Relaxed structures from a DFT study of the reaction SiH2(g) + H* → SiH3* (insertion in a surface bond) at a surface C atom on H-covered 4H-SiC(000-1)

They can include metastable forms and reference structures, such as a clean host or a free molecule. Learned potentials proposed many of the starting structures, and made any amorphous part.

A slab (C48H26Si49), relaxed in r2SCAN+rVV10 with the first 36 atoms held:
123
Lattice="10.6518 0 0 -5.3259 9.2247 0 0 0 25" pbc="T T F"
H 3.551 0 6
H 8.877 0 6
H 0.888 1.538 6
H 6.213 1.538 6
H -1.775 3.075 6
H 3.551 3.075 6
H 0.888 4.612 6
H 6.213 4.612 6
H -1.775 6.15 6
H 3.551 6.15 6
H -4.438 7.687 6
H 0.888 7.687 6
Si 3.551 0 7.49
Si 8.877 0 7.49
Si 0.888 1.538 7.49
Si 6.213 1.538 7.49
Si -1.775 3.075 7.49
Si 3.551 3.075 7.49
Si 0.888 4.612 7.49
Si 6.213 4.612 7.49
Si -1.775 6.15 7.49
Si 3.551 6.15 7.49
Si -4.438 7.687 7.49
Si 0.888 7.687 7.49
C 0 0 8.117
C 5.326 0 8.117
C 2.663 1.538 8.117
C 7.989 1.538 8.117
C 0 3.075 8.117
C 5.326 3.075 8.117
C -2.663 4.612 8.117
C 2.663 4.612 8.117
C 0 6.15 8.117
C 5.326 6.15 8.117
C -2.663 7.687 8.117
C 2.663 7.687 8.117
Si 0 0.001 10.008
Si 5.326 0 10.007
Si 2.662 1.537 10.008
Si 7.989 1.538 10.007
Si 0 3.075 10.008
Si 5.326 3.075 10.007
Si -2.662 4.612 10.006
Si 2.663 4.612 10.007
Si 0 6.149 10.008
Si 5.326 6.15 10.007
Si -2.663 7.687 10.007
Si 2.663 7.688 10.006
C 3.551 0 10.642
C 8.876 0 10.642
C 0.888 1.539 10.645
C 6.213 1.537 10.642
C -1.776 3.075 10.641
C 3.55 3.074 10.643
C 0.888 4.611 10.644
C 6.214 4.612 10.64
C -1.775 6.149 10.641
C 3.55 6.151 10.639
C -4.438 7.687 10.641
C 0.888 7.687 10.641
Si 8.876 0.001 12.525
Si 0.888 1.537 12.53
Si 6.215 1.538 12.525
Si -1.775 3.074 12.525
Si 3.549 3.074 12.526
Si 0.888 4.612 12.529
Si 6.218 4.613 12.521
Si -1.775 6.149 12.524
Si 3.548 6.154 12.521
Si -4.439 7.687 12.525
Si 0.887 7.688 12.524
Si -1.777 9.222 12.525
C 4.439 4.615 13.143
C 7.101 0 13.156
C -0.889 1.538 13.155
C 4.438 1.538 13.155
C 1.779 3.075 13.169
C 7.101 3.075 13.155
C -0.889 4.612 13.153
C -3.55 6.15 13.154
C 1.776 6.151 13.154
C -0.887 7.686 13.152
C 4.438 7.688 13.155
C -3.551 9.224 13.155
Si 1.774 0 15.047
Si 4.446 1.519 15.045
Si 9.762 1.537 15.047
Si 7.101 3.075 15.047
Si -0.892 4.612 15.045
Si 4.448 4.632 15.023
Si -3.551 6.151 15.047
Si 1.773 6.15 15.045
Si -0.888 7.683 15.043
Si 4.438 7.689 15.047
Si 1.775 9.223 15.048
Si 1.758 3.076 15.068
C 8.875 -0.001 15.643
C 0.882 1.533 15.645
C 6.214 1.537 15.646
C 3.557 3.077 15.618
C 8.874 3.075 15.642
C 0.881 4.619 15.643
C 6.21 4.612 15.639
C -1.777 6.149 15.641
C 3.55 6.147 15.639
C 0.886 7.687 15.641
C 6.212 7.687 15.642
C -1.775 9.218 15.637
H 8.877 0.001 16.744
H 0.882 1.53 16.745
H 6.214 1.537 16.747
H -1.775 3.076 16.743
H 3.775 3.205 16.736
H 0.873 4.625 16.742
H 6.196 4.613 16.74
H -1.775 6.15 16.742
H 3.558 6.137 16.74
H -4.438 7.688 16.743
H 0.884 7.686 16.742
H -1.774 9.218 16.736
H 2.915 1.471 18.312
H 1.898 3.41 18.336
Si 3.327 2.921 18.511
